Relaxed point defects in MgCd4O5 (R-3m)

Each is one defect in a periodic cell, named by the atoms that it adds and removes. Nearby atoms may have rearranged, and its site needn't be the most stable one. Unless it was free, the lattice is the bulk crystal's, which may come from another functional.

One O vacancy (Cd36Mg9O44, charge +1, atomic moments summing to 0.7 μB), relaxed in r2SCAN:
89
Lattice="-4.8712 -8.4372 0 4.8712 -8.4372 0 0 -1.8749 13.4703" pbc="T T T"
Mg -1.622 -14.062 -0.001
Mg 0 -11.249 0
Mg 1.624 -8.439 -0.001
O -0.004 -13.126 1.116
O -1.626 -10.315 1.111
O 1.619 -10.314 1.111
O -3.25 -7.501 1.116
O -0.004 -7.502 1.105
O 3.244 -7.501 1.117
O -1.631 -4.691 1.119
O 1.625 -4.692 1.123
O -0.003 -1.873 1.125
Cd -0.001 -15.001 2.533
Cd -1.626 -12.186 2.539
Cd 1.624 -12.185 2.537
Cd -3.247 -9.377 2.539
Cd -0.001 -9.376 2.541
Cd 3.245 -9.377 2.539
Cd -1.622 -6.564 2.535
Cd 1.62 -6.565 2.538
Cd -0.002 -3.751 2.544
O 0.001 -11.256 3.943
O -3.242 -11.248 3.947
O 3.244 -11.247 3.946
O -1.627 -8.436 3.942
O 1.63 -8.434 3.942
O 0.002 -5.631 3.945
O 0.001 -16.854 3.972
O -1.605 -14.072 3.974
O 1.61 -14.071 3.966
Cd 0.003 -13.117 5.318
Cd -1.623 -10.313 5.33
Cd 1.627 -10.313 5.333
Cd -3.238 -7.503 5.315
Cd 0.002 -7.499 5.332
Cd 3.243 -7.503 5.32
Cd -1.616 -4.684 5.328
Cd 1.62 -4.684 5.333
Cd 0.002 -1.881 5.332
O -1.603 -12.222 6.735
O 1.603 -12.227 6.732
O 0 -9.375 6.72
O -3.267 -9.339 6.732
O 3.27 -9.336 6.735
O -1.666 -6.562 6.73
O 1.668 -6.562 6.735
O 0.001 -3.749 6.748
Cd -0.002 -16.882 8.149
Cd 1.629 -14.06 8.145
Cd -3.248 -11.249 8.135
Cd 0 -11.244 8.133
Cd 3.247 -11.249 8.133
Cd -1.62 -8.439 8.132
Cd 1.618 -8.44 8.136
Cd 0 -5.626 8.132
Cd -1.632 -14.06 8.151
O 0 -13.146 9.495
O -1.627 -10.313 9.519
O 1.629 -10.314 9.52
O -3.266 -7.489 9.494
O 0 -7.493 9.52
O 3.263 -7.491 9.501
O -1.629 -4.691 9.524
O 1.628 -4.689 9.524
O 0.001 -1.869 9.524
Cd 0.002 -14.999 10.935
Cd -1.623 -12.184 10.928
Cd 1.628 -12.184 10.927
Cd -3.244 -9.375 10.928
Cd 0.003 -9.372 10.922
Cd 3.249 -9.376 10.93
Cd -1.619 -6.561 10.928
Cd 1.623 -6.561 10.931
Cd 0.002 -3.749 10.925
O 1.629 -14.061 12.349
O 0.005 -11.252 12.34
O -1.623 -8.432 12.343
O 1.632 -8.433 12.346
O 0.005 -16.873 12.351
O -1.62 -14.061 12.35
O -3.243 -11.247 12.354
O 3.253 -11.248 12.354
O 0.005 -5.623 12.36
Mg -3.246 -13.122 13.468
Mg -1.623 -10.315 13.468
Mg -3.247 -7.5 13.468
Mg 0.001 -7.499 13.468
Mg -1.623 -4.685 13.468
Mg 0.002 -1.876 13.467

One interstitial O atom (Cd36Mg9O46, charge -2), loosely relaxed in r2SCAN:
91
Lattice="-4.8712 -8.4372 0 4.8712 -8.4372 0 0 -1.8749 13.4703" pbc="T T T"
Mg -1.619 -14.062 0.005
Mg -1.606 -2.809 0.093
O 1.308 -10.124 0.942
O -1.615 -5.048 0.931
O 0.305 -1.708 0.924
O -0.018 -13.14 1.112
O -1.627 -10.324 1.066
O -3.258 -7.497 1.06
O 0.006 -7.494 1.058
O 3.246 -7.474 1.102
O 1.648 -4.707 1.107
O 3.247 -11.251 2.004
Cd 0.01 -15.01 2.524
Cd -1.625 -12.174 2.527
Cd -3.262 -9.381 2.507
Cd -0.001 -9.378 2.515
Cd -1.627 -6.556 2.51
Cd 1.607 -6.574 2.525
Cd 1.555 -12.223 2.59
Cd 3.233 -9.299 2.57
Cd 0.07 -3.796 2.57
O -1.625 -14.065 3.934
O -1.63 -8.439 3.902
O 0 -16.847 3.952
O 1.596 -14.091 3.961
O -3.224 -11.26 3.957
O -0.04 -11.258 3.963
O 1.61 -8.402 3.962
O 0.02 -5.652 3.964
O 3.227 -11.25 4.516
Cd 0.002 -13.125 5.343
Cd -1.631 -10.311 5.323
Cd -3.252 -7.504 5.318
Cd -0.006 -7.5 5.323
Cd 3.245 -7.503 5.344
Cd 1.618 -4.688 5.341
Cd 1.575 -10.283 5.41
Cd -1.627 -4.739 5.403
Cd 0.03 -1.854 5.394
O 0 -15.001 6.739
O -1.626 -12.196 6.729
O -3.241 -9.361 6.721
O -0.02 -9.357 6.73
O -1.627 -6.584 6.737
O 1.623 -6.56 6.743
O 1.564 -12.228 6.844
O 3.245 -9.299 6.844
O 0.053 -3.79 6.841
Cd -1.622 -14.066 8.13
Cd -3.244 -11.257 8.14
Cd -0.004 -11.258 8.142
Cd 3.249 -11.253 8.116
Cd -1.628 -8.425 8.123
Cd 0.003 -16.858 8.154
Cd 1.621 -14.071 8.161
Cd 1.622 -8.42 8.155
Cd 0.004 -5.632 8.16
O -1.622 -10.305 9.43
O -0.005 -13.146 9.541
O 1.638 -10.313 9.524
O -3.246 -7.49 9.517
O 0.001 -7.489 9.516
O 1.633 -4.708 9.542
O -0.007 -1.874 9.526
O 3.25 -7.481 9.561
O -1.621 -4.691 9.555
Cd 0.006 -14.993 10.945
Cd -1.617 -12.188 10.879
Cd -3.242 -9.375 10.873
Cd 0.006 -9.374 10.868
Cd 3.254 -9.378 10.927
Cd 1.631 -6.558 10.943
Cd 0.003 -3.75 10.95
Cd 1.633 -12.186 10.953
Cd -1.619 -6.554 10.962
O -3.179 -11.211 12.213
O -0.05 -11.208 12.211
O -1.614 -8.501 12.204
O 0.001 -16.864 12.341
O 3.257 -11.235 12.345
O 1.641 -8.432 12.339
O 0.023 -5.632 12.345
O -1.614 -14.069 12.36
O 1.623 -14.063 12.351
Mg -4.825 -10.299 13.45
Mg -1.616 -10.311 13.422
Mg -3.204 -13.1 13.454
Mg -0.032 -13.098 13.463
Mg 1.582 -10.294 13.453
Mg -3.236 -7.542 13.458
Mg -0.001 -7.548 13.452

One interstitial O atom (Cd36Mg9O46, charge -1, atomic moments summing to 0.9 μB), loosely relaxed in r2SCAN:
91
Lattice="-4.8712 -8.4372 0 4.8712 -8.4372 0 0 -1.8749 13.4703" pbc="T T T"
Mg 1.599 -14.095 0.007
Mg -0.043 -11.257 0.008
Mg 1.577 -8.472 0.007
Mg -0.054 -5.645 0.009
Mg 3.227 -5.634 0.005
O 0.526 -1.571 0.855
O -0.029 -13.143 1.106
O -1.598 -10.336 1.08
O 1.377 -10.277 1.06
O -3.255 -7.464 1.077
O -0.009 -7.505 1.095
O 3.229 -7.486 1.109
O -1.714 -4.918 1.065
O 1.623 -4.709 1.114
O -1.08 -2.495 1.675
Cd 0.023 -14.972 2.539
Cd -1.587 -12.182 2.54
Cd 1.77 -12.103 2.506
Cd -0.04 -9.387 2.541
Cd -1.653 -6.593 2.542
Cd 1.606 -6.571 2.534
Cd -3.243 -9.373 2.582
Cd 3.166 -9.24 2.66
Cd 0.071 -3.89 2.662
O -1.641 -14.075 3.938
O 1.614 -14.058 3.946
O 0.003 -11.264 3.943
O -1.642 -8.448 3.948
O -0.008 -16.848 3.974
O -3.228 -11.271 3.974
O 1.579 -8.407 3.986
O 0.003 -5.68 3.991
O 3.171 -11.297 4.225
Cd 0.01 -13.121 5.317
Cd -1.628 -10.331 5.338
Cd -3.264 -7.496 5.339
Cd -0.019 -1.887 5.347
Cd 1.584 -10.317 5.391
Cd -0.022 -7.511 5.362
Cd 3.238 -7.487 5.364
Cd -1.648 -4.724 5.393
Cd 1.629 -4.704 5.364
O -0.008 -14.994 6.745
O -1.623 -12.205 6.738
O -3.262 -9.38 6.722
O -0.016 -9.375 6.737
O 1.589 -12.213 6.816
O 3.239 -9.351 6.777
O -1.638 -6.576 6.755
O 1.613 -6.569 6.758
O 0.016 -3.77 6.783
Cd -0.01 -16.877 8.135
Cd -1.63 -14.07 8.14
Cd -3.257 -11.257 8.138
Cd -0.01 -11.259 8.138
Cd 3.245 -11.255 8.139
Cd -1.638 -8.441 8.123
Cd 1.616 -8.439 8.148
Cd 1.613 -14.07 8.155
Cd -0.008 -5.627 8.155
O -0.009 -13.143 9.54
O -1.62 -10.307 9.458
O 1.622 -10.313 9.527
O -3.26 -7.499 9.517
O -0.009 -7.503 9.521
O 3.239 -7.501 9.542
O 1.615 -4.707 9.536
O -0.02 -1.877 9.528
O -1.624 -4.689 9.557
Cd -0.014 -15.01 10.928
Cd -1.609 -12.186 10.884
Cd 1.617 -12.184 10.922
Cd -3.24 -9.361 10.879
Cd -0.008 -9.38 10.909
Cd 3.231 -9.387 10.93
Cd -1.627 -6.57 10.923
Cd 1.606 -6.573 10.934
Cd 0.015 -3.741 10.965
O -3.148 -11.189 12.189
O -0.02 -16.871 12.339
O -1.632 -14.083 12.346
O 1.598 -14.079 12.333
O -0.007 -11.232 12.282
O -1.615 -8.451 12.282
O 1.62 -8.439 12.347
O 3.233 -11.265 12.365
O -0.02 -5.632 12.366
Mg 3.141 -13.179 13.407
Mg -1.649 -10.328 13.441
Mg -0.006 -18.655 13.45
Mg -3.17 -13.18 13.452

One interstitial Mg atom (Cd36Mg10O45, charge +2), loosely relaxed in r2SCAN:
91
Lattice="-4.8712 -8.4372 0 4.8712 -8.4372 0 0 -1.8749 13.4703" pbc="T T T"
Mg -1.623 -2.823 0
O -0.007 -13.123 1.094
O -1.629 -10.324 1.095
O 1.637 -10.323 1.138
O -3.255 -7.503 1.091
O -0.005 -7.505 1.091
O 3.242 -7.509 1.08
O 1.623 -4.685 1.096
O -0.023 -1.885 1.137
O -1.629 -4.669 1.151
Cd -0.032 -14.986 2.493
Cd -1.624 -12.225 2.507
Cd 1.622 -12.186 2.529
Cd -3.221 -9.358 2.465
Cd -0.034 -9.357 2.466
Cd 3.244 -9.378 2.523
Cd -1.627 -6.604 2.463
Cd 1.652 -6.551 2.492
Cd -0.003 -3.75 2.526
O -0.012 -16.83 3.867
O -1.623 -14.067 3.949
O 1.58 -14.082 3.866
O -3.214 -11.282 3.87
O -0.033 -11.276 3.872
O 1.628 -8.393 3.867
O 0.045 -5.648 3.865
O -1.628 -8.442 3.969
O 3.247 -11.253 4.238
Cd -1.621 -5.027 5.142
Cd 0.289 -1.708 5.148
Cd 1.337 -10.144 5.153
Cd -0.002 -13.129 5.324
Cd -1.625 -10.334 5.336
Cd -3.266 -7.491 5.333
Cd 0.015 -7.493 5.332
Cd 3.247 -7.499 5.324
Cd 1.627 -4.692 5.324
Mg 3.249 -11.257 6.218
O 0.007 -15.005 6.71
O -1.623 -12.181 6.712
O 1.665 -12.165 6.738
O -3.234 -9.367 6.741
O -0.016 -9.367 6.743
O 3.247 -9.429 6.738
O -1.624 -6.581 6.738
O 1.616 -6.569 6.709
O -0.039 -3.727 6.737
Cd 0.004 -16.874 8.134
Cd -1.623 -14.063 8.125
Cd 1.628 -14.069 8.134
Cd -3.244 -11.247 8.135
Cd -0.003 -11.246 8.138
Cd 1.619 -8.435 8.136
Cd -0.002 -5.631 8.135
Cd -1.623 -8.437 8.167
Cd 3.241 -11.256 8.671
O 0.015 -13.118 9.508
O -1.624 -10.317 9.529
O -3.25 -7.498 9.52
O 0.003 -7.497 9.522
O 3.249 -7.51 9.505
O 1.615 -4.681 9.507
O 1.559 -10.271 9.593
O -1.619 -4.768 9.592
O 0.064 -1.839 9.594
Cd 0.009 -14.999 10.905
Cd -1.62 -12.185 10.909
Cd -3.219 -9.355 10.949
Cd -0.022 -9.356 10.949
Cd -1.622 -6.591 10.949
Cd 1.619 -6.562 10.904
Cd 1.573 -12.223 11.001
Cd 3.249 -9.308 10.998
Cd 0.058 -3.787 11.002
O -1.619 -14.063 12.325
O 3.251 -11.254 12.333
O 0.011 -16.859 12.358
O 1.627 -14.07 12.377
O -3.238 -11.254 12.372
O 0.001 -11.254 12.373
O -1.618 -8.424 12.377
O 1.622 -8.42 12.358
O 0.007 -5.634 12.377
Mg -1.623 -10.322 13.434
Mg -0.003 -18.74 13.46
Mg -1.624 -15.919 13.451
Mg 1.607 -15.928 13.461
Mg -3.232 -13.147 13.463
Mg -0.015 -13.146 13.464
Mg 1.625 -10.301 13.46
Mg 0.019 -7.491 13.462

One interstitial Cd atom (Cd37Mg9O45, charge +2), loosely relaxed in r2SCAN:
91
Lattice="-4.8712 -8.4372 0 4.8712 -8.4372 0 0 -1.8749 13.4703" pbc="T T T"
Mg -1.62 -14.063 0.031
Mg -3.24 -11.243 0.046
Mg -4.859 -8.433 0.047
Mg 0.008 -5.658 0.046
Mg -0.043 -11.22 0.062
Mg -1.628 -8.436 0.06
Mg 1.596 -8.411 0.051
Mg -3.242 -5.675 0.058
Cd 3.181 -11.277 0.755
O 0.034 -13.106 1.14
O 3.245 -7.518 1.143
O 1.61 -4.682 1.144
O -1.647 -10.319 1.155
O 1.41 -10.178 1.212
O -3.264 -7.511 1.15
O -0.007 -7.498 1.153
O -1.612 -4.928 1.213
O 0.143 -1.794 1.214
Cd 0.004 -15.013 2.582
Cd -1.634 -12.179 2.581
Cd -3.222 -9.356 2.634
Cd -0.06 -9.343 2.649
Cd -1.63 -6.624 2.648
Cd 1.606 -6.57 2.584
Cd 1.496 -12.268 2.72
Cd 3.237 -9.255 2.695
Cd 0.095 -3.822 2.69
O -1.623 -14.059 3.937
O 3.23 -11.264 3.854
O 0.01 -16.863 4.012
O 1.617 -14.093 4.034
O -3.245 -11.256 4.021
O -0.027 -11.25 4.025
O -1.635 -8.433 4.035
O 1.599 -8.417 4.014
O -0.001 -5.646 4.03
Cd -0.017 -13.14 5.391
Cd -1.632 -10.317 5.38
Cd 1.625 -10.319 5.367
Cd -3.251 -7.497 5.408
Cd -0.005 -7.495 5.412
Cd 3.244 -7.478 5.37
Cd -1.623 -4.687 5.383
Cd 1.637 -4.706 5.386
Cd -0.014 -1.886 5.362
O 3.245 -9.392 6.717
O 0.001 -14.992 6.758
O -1.619 -12.197 6.755
O 1.648 -12.194 6.79
O -3.253 -9.374 6.75
O 0.002 -9.38 6.755
O 1.625 -6.557 6.763
O -1.623 -6.537 6.829
O -0.02 -3.753 6.791
Cd -0.026 -16.854 8.1
Cd -1.611 -14.092 8.123
Cd -3.215 -11.231 8.082
Cd -0.023 -11.234 8.102
Cd 3.247 -11.247 8.15
Cd -1.623 -8.473 8.108
Cd 1.655 -8.428 8.109
Cd 1.633 -14.052 8.16
Cd 0.004 -5.621 8.161
O -0.019 -13.15 9.491
O 1.628 -10.266 9.487
O -3.293 -7.51 9.488
O 0.048 -7.528 9.491
O 1.687 -4.725 9.477
O -0.008 -1.797 9.467
O -1.635 -10.321 9.577
O 3.252 -7.502 9.561
O -1.577 -4.665 9.845
Cd 0.338 -3.546 10.729
Cd 1.353 -12.022 10.797
Cd -1.622 -6.89 10.782
Cd 0.002 -15.001 10.944
Cd -1.608 -12.206 10.945
Cd -3.259 -9.351 10.941
Cd 0.018 -9.366 10.938
Cd 3.251 -9.356 10.936
Cd 1.643 -6.571 10.935
Mg -1.547 -4.656 11.821
O 1.684 -14.031 12.319
O 3.251 -11.227 12.332
O 0.032 -5.642 12.336
O 0.02 -16.866 12.38
O -1.601 -14.051 12.38
O -3.234 -11.241 12.38
O -0.03 -11.23 12.382
O -1.622 -8.47 12.379
O 1.623 -8.441 12.38

O in place of one Mg atom (Cd36Mg8O46, charge -2), loosely relaxed in r2SCAN:
90
Lattice="-4.8712 -8.4372 0 4.8712 -8.4372 0 0 -1.8749 13.4703" pbc="T T T"
Mg -1.593 -14.083 0.007
Mg -3.251 -11.216 0.006
Mg 0.008 -11.248 0.035
Mg -1.641 -8.44 0.012
Mg -3.257 -5.641 0.011
Mg 0.009 -5.621 0.025
Mg 1.54 -8.344 0.078
Mg -1.583 -2.934 0.079
O -0.023 -7.491 1.125
O -1.628 -4.714 1.128
O 1.621 -4.691 1.117
O -0.013 -13.131 1.16
O -1.635 -10.324 1.158
O -3.095 -7.411 1.197
O 3.047 -7.393 1.218
O -0.009 -2.104 1.22
O 1.513 -10.378 1.264
Cd -0.012 -15.075 2.428
Cd -3.318 -9.351 2.427
Cd 3.28 -9.359 2.393
Cd -1.635 -12.195 2.549
Cd 1.613 -12.215 2.59
Cd -0.029 -9.374 2.586
Cd -1.604 -6.552 2.586
Cd 1.591 -6.531 2.607
Cd 0.01 -3.795 2.607
O -0.006 -16.88 3.91
O -1.604 -14.053 3.974
O 1.62 -14.061 3.979
O -0.012 -11.26 4
O -3.231 -11.244 3.971
O 3.242 -11.248 3.977
O -1.624 -8.445 3.965
O 1.627 -8.449 3.967
O 0 -5.626 3.996
Cd 0.012 -13.127 5.341
Cd -1.622 -10.304 5.334
Cd 1.642 -10.305 5.331
Cd -3.246 -7.506 5.307
Cd 3.264 -7.508 5.305
Cd 0.006 -1.864 5.313
Cd 0.008 -7.515 5.353
Cd -1.625 -4.672 5.364
Cd 1.65 -4.671 5.357
O 0.024 -15 6.731
O -3.229 -9.358 6.711
O 3.266 -9.363 6.738
O -1.601 -6.56 6.744
O 1.64 -6.561 6.722
O 0.018 -3.744 6.745
O -1.598 -12.173 6.761
O 1.644 -12.173 6.779
O 0.021 -9.364 6.76
Cd 0.042 -16.856 8.133
Cd -1.599 -14.06 8.103
Cd 1.669 -14.063 8.132
Cd -3.208 -11.224 8.139
Cd 0.032 -11.215 8.141
Cd 1.646 -8.426 8.141
Cd 0.022 -5.623 8.141
Cd 3.29 -11.225 8.163
Cd -1.615 -8.434 8.166
O 0.042 -13.107 9.497
O -1.586 -10.288 9.524
O -3.207 -7.483 9.519
O 0.035 -7.483 9.54
O 3.258 -7.457 9.485
O 1.67 -4.709 9.484
O 0.071 -1.837 9.462
O 1.672 -10.293 9.564
O -1.584 -4.663 9.558
Cd 0.044 -14.916 10.905
Cd -1.525 -12.197 10.903
Cd 1.637 -12.184 10.919
Cd 0.002 -9.376 10.95
Cd 3.311 -9.239 10.915
Cd -1.621 -6.565 10.948
Cd 1.658 -6.547 10.95
Cd 0.155 -3.774 10.908
Cd -3.333 -9.429 11.099
O 4.05 -10.798 12.24
O 0.051 -16.591 12.273
O -2.969 -11.354 12.271
O -1.596 -8.424 12.348
O 1.624 -8.427 12.348
O 0.01 -5.637 12.348
O -1.618 -14.062 12.373
O 1.655 -14.048 12.395
O 0.031 -11.236 12.395
O 2.815 -11.502 12.662

O in place of one Mg atom (Cd36Mg8O46, charge -1, atomic moments summing to 0.9 μB), loosely relaxed in r2SCAN:
90
Lattice="-4.8712 -8.4372 0 4.8712 -8.4372 0 0 -1.8749 13.4703" pbc="T T T"
Mg -1.597 -14.081 0.013
Mg -3.249 -11.221 0.014
Mg 0.013 -11.245 0.027
Mg -1.67 -8.437 0.024
Mg -3.269 -5.668 0.023
Mg 0.003 -5.626 0.033
Mg 1.494 -8.301 0.109
Mg -1.571 -2.997 0.108
O -0.002 -13.115 1.142
O -1.617 -10.321 1.143
O -0.043 -7.487 1.129
O -1.634 -4.733 1.128
O 1.622 -4.689 1.104
O 1.557 -10.354 1.217
O -3.11 -7.421 1.197
O 3.042 -7.402 1.202
O -0.021 -2.103 1.201
Cd -0.015 -15.069 2.435
Cd -3.317 -9.355 2.43
Cd 3.282 -9.356 2.422
Cd -1.633 -12.193 2.556
Cd 1.616 -12.209 2.591
Cd -0.021 -9.373 2.588
Cd -1.616 -6.558 2.599
Cd 1.594 -6.528 2.615
Cd 0.011 -3.793 2.613
O -0.005 -16.882 3.913
O -1.599 -14.052 3.967
O 1.615 -14.059 3.978
O -0.004 -11.253 3.983
O -3.232 -11.238 3.966
O 3.24 -11.246 3.975
O -1.629 -8.451 3.97
O 1.627 -8.451 3.964
O -0.003 -5.623 3.999
Cd 0.014 -13.124 5.342
Cd -1.622 -10.304 5.339
Cd 1.643 -10.304 5.34
Cd -3.246 -7.507 5.315
Cd 3.265 -7.507 5.312
Cd 0.008 -1.865 5.321
Cd 0.006 -7.514 5.353
Cd -1.626 -4.671 5.368
Cd 1.649 -4.668 5.357
O 0.03 -15.006 6.728
O -1.598 -12.165 6.75
O -3.238 -9.366 6.734
O -1.603 -6.558 6.749
O 1.638 -6.562 6.714
O 1.646 -12.172 6.781
O 0.022 -9.366 6.76
O 3.273 -9.368 6.754
O 0.018 -3.738 6.758
Cd 0.043 -16.869 8.132
Cd -1.591 -14.054 8.075
Cd 1.67 -14.066 8.124
Cd -3.218 -11.22 8.136
Cd 0.029 -11.213 8.132
Cd 1.644 -8.427 8.125
Cd 0.021 -5.625 8.124
Cd 3.285 -11.231 8.159
Cd -1.612 -8.434 8.151
O 0.041 -13.108 9.483
O -1.597 -10.292 9.522
O -3.213 -7.493 9.517
O 0.04 -7.481 9.532
O 3.263 -7.443 9.466
O 1.685 -4.712 9.464
O 1.693 -10.299 9.599
O -1.577 -4.644 9.593
O 0.026 -1.865 9.558
Cd 0.047 -14.92 10.897
Cd -1.528 -12.194 10.898
Cd 1.602 -12.206 10.893
Cd -0.002 -9.37 10.928
Cd 3.305 -9.195 10.891
Cd -1.618 -6.575 10.927
Cd 1.659 -6.547 10.936
Cd 0.187 -3.801 10.886
Cd -3.301 -9.412 11.07
O 0.035 -16.621 12.265
O -3.008 -11.354 12.267
O 4.004 -10.821 12.32
O -1.597 -8.426 12.345
O 1.627 -8.44 12.34
O 0.002 -5.626 12.34
O -1.613 -14.06 12.365
O 1.682 -14.008 12.376
O 0.081 -11.233 12.377
O 2.885 -11.461 12.724

O in place of one Mg atom (Cd36Mg8O46, charge +1, atomic moments summing to 0.9 μB), loosely relaxed in r2SCAN:
90
Lattice="-4.8712 -8.4372 0 4.8712 -8.4372 0 0 -1.8749 13.4703" pbc="T T T"
Mg -0.015 -5.631 0.018
Mg -3.146 -5.45 0.003
Mg 1.597 -2.814 0.028
Mg -1.577 -2.733 0.002
Mg 3.13 -5.609 0.103
O -3.37 -7.45 0.864
O 0 -13.153 1.134
O -1.645 -10.315 1.107
O 1.614 -10.327 1.104
O -0.132 -7.502 1.118
O -1.643 -4.738 1.14
O 1.593 -4.679 1.137
O 3.013 -7.379 1.237
O 0.007 -2.041 1.199
Cd -3.299 -9.434 2.521
Cd -0.003 -9.382 2.543
Cd 3.28 -9.34 2.456
Cd -0.104 -14.981 2.561
Cd -1.649 -12.183 2.572
Cd 1.616 -12.165 2.569
Cd -1.605 -6.539 2.604
Cd 1.535 -6.55 2.626
Cd -0.021 -3.772 2.6
O 0.002 -16.855 3.884
O 1.606 -14.093 3.892
O -0.022 -11.255 3.939
O -1.682 -8.436 3.865
O -1.652 -14.048 3.995
O -3.253 -11.253 3.984
O 3.232 -11.24 3.954
O 1.604 -8.456 3.955
O -0.017 -5.618 3.998
Cd -0.009 -13.127 5.341
Cd -1.636 -10.312 5.335
Cd 1.624 -10.312 5.328
Cd -3.265 -7.512 5.323
Cd -0.011 -7.52 5.347
Cd 3.237 -7.517 5.335
Cd -0.014 -1.867 5.334
Cd -1.643 -4.677 5.354
Cd 1.619 -4.678 5.383
O -0.002 -15.013 6.741
O 1.621 -12.199 6.72
O -3.256 -9.372 6.741
O -0.012 -9.372 6.709
O 3.258 -9.373 6.745
O -1.63 -6.578 6.721
O -1.625 -12.191 6.754
O 1.62 -6.581 6.758
O -0.009 -3.741 6.76
Cd 0.004 -16.888 8.146
Cd -1.631 -14.087 8.118
Cd 1.642 -14.079 8.108
Cd -3.248 -11.258 8.141
Cd 3.262 -11.252 8.141
Cd 0.014 -11.243 8.089
Cd -1.618 -8.441 8.122
Cd 1.633 -8.442 8.135
Cd 0.006 -5.628 8.142
O 0.011 -13.131 9.486
O -1.586 -10.326 9.495
O 1.629 -10.31 9.484
O 0.011 -7.515 9.527
O -1.606 -4.701 9.505
O 1.633 -4.705 9.54
O -3.254 -7.516 9.567
O 3.287 -7.545 9.61
O 0.026 -1.859 9.601
Cd -1.555 -12.255 10.849
Cd 0.018 -14.968 10.868
Cd 1.62 -12.213 10.871
Cd -3.162 -9.43 10.893
Cd 0.031 -9.384 10.902
Cd 1.625 -6.569 10.933
Cd -1.593 -6.55 10.902
Cd 3.231 -9.445 10.957
Cd 0.004 -3.706 11.009
O -3.017 -11.39 12.232
O 1.591 -14.105 12.328
O 0.008 -11.273 12.327
O 3.106 -11.327 12.266
O -1.635 -8.44 12.326
O -1.557 -14.168 12.359
O 1.637 -8.452 12.359
O -0.002 -5.63 12.36
O 0.133 -16.986 12.601
Mg -1.538 -10.396 13.391
O -4.464 -9.697 13.446
Mg 0.002 -13.146 13.464
Mg 1.662 -10.329 13.46

O in place of one Cd atom (Cd35Mg9O46, charge -2), loosely relaxed in r2SCAN:
90
Lattice="-4.8712 -8.4372 0 4.8712 -8.4372 0 0 -1.8749 13.4703" pbc="T T T"
Mg -1.613 -14.031 0.003
Mg 1.613 -14.032 0.002
Mg -3.226 -11.225 0.014
Mg 3.225 -11.225 0.015
Mg -1.62 -8.438 -0.001
Mg 1.619 -8.437 0
Mg 0 -5.63 0.008
O -0.004 -13.099 1.134
O -1.62 -10.304 1.124
O 1.609 -10.304 1.123
O -3.251 -7.495 1.113
O -0.005 -7.496 1.106
O 3.241 -7.495 1.114
O -1.625 -4.681 1.106
O 1.616 -4.679 1.107
O -0.005 -1.872 1.112
Cd -0.003 -15.003 2.546
Cd -1.636 -12.188 2.536
Cd 1.631 -12.188 2.536
Cd -0.004 -9.362 2.532
Cd -1.626 -6.566 2.546
Cd 1.619 -6.565 2.544
Cd -3.253 -9.371 2.562
Cd 3.246 -9.373 2.562
Cd -0.004 -3.745 2.558
O -0.002 -16.874 3.906
O -1.635 -14.068 3.91
O 1.633 -14.068 3.91
O -3.252 -11.264 3.908
O -0.001 -11.263 3.918
O 3.248 -11.266 3.908
O -1.609 -8.42 3.904
O 1.605 -8.421 3.903
O -0.001 -5.639 3.921
Cd 0 -13.13 5.314
Cd -1.577 -10.333 5.292
Cd 1.579 -10.33 5.294
Cd -1.634 -4.7 5.325
Cd 1.633 -4.7 5.325
Cd -3.282 -7.517 5.381
Cd -0.002 -7.517 5.361
Cd 3.278 -7.516 5.378
Cd -0.001 -1.834 5.413
O -3.104 -9.422 6.549
O 0.001 -14.915 6.639
O 3.11 -9.418 6.553
O -1.604 -12.226 6.736
O 1.605 -12.223 6.736
O -1.622 -6.559 6.724
O 1.621 -6.561 6.722
O 0 -3.809 6.655
O 0 -9.365 6.775
Cd -3.2 -11.244 8.033
Cd 3.204 -11.243 8.036
Cd -1.569 -14.152 8.122
Cd 1.572 -14.152 8.123
Cd 0 -11.247 8.125
Cd -1.745 -8.448 8.117
Cd 1.747 -8.446 8.117
Cd 0.002 -5.636 8.119
O 0.003 -1.51 8.658
O 0.004 -13.114 9.54
O -1.619 -10.314 9.536
O 1.624 -10.314 9.535
O 0.001 -7.507 9.511
O -1.606 -4.632 9.494
O 1.613 -4.632 9.493
O -3.134 -7.412 9.624
O 3.132 -7.408 9.627
O -0.003 -1.811 10.108
Cd 0.003 -15.049 10.852
Cd -1.634 -12.182 10.9
Cd 1.642 -12.181 10.901
Cd 0.002 -9.355 10.888
Cd -1.589 -6.512 10.919
Cd 1.59 -6.509 10.922
Cd -3.143 -9.264 10.956
Cd 3.146 -9.261 10.959
Cd 0.004 -3.818 10.963
O 0.003 -16.811 12.417
O -1.615 -14.035 12.371
O 1.625 -14.035 12.37
O -3.223 -11.256 12.389
O 3.23 -11.255 12.391
O 0.004 -11.233 12.351
O -1.592 -8.424 12.394
O 1.599 -8.422 12.394
O 0.003 -5.627 12.383
Mg -0.001 -18.732 13.448
Mg 0 -13.115 13.45
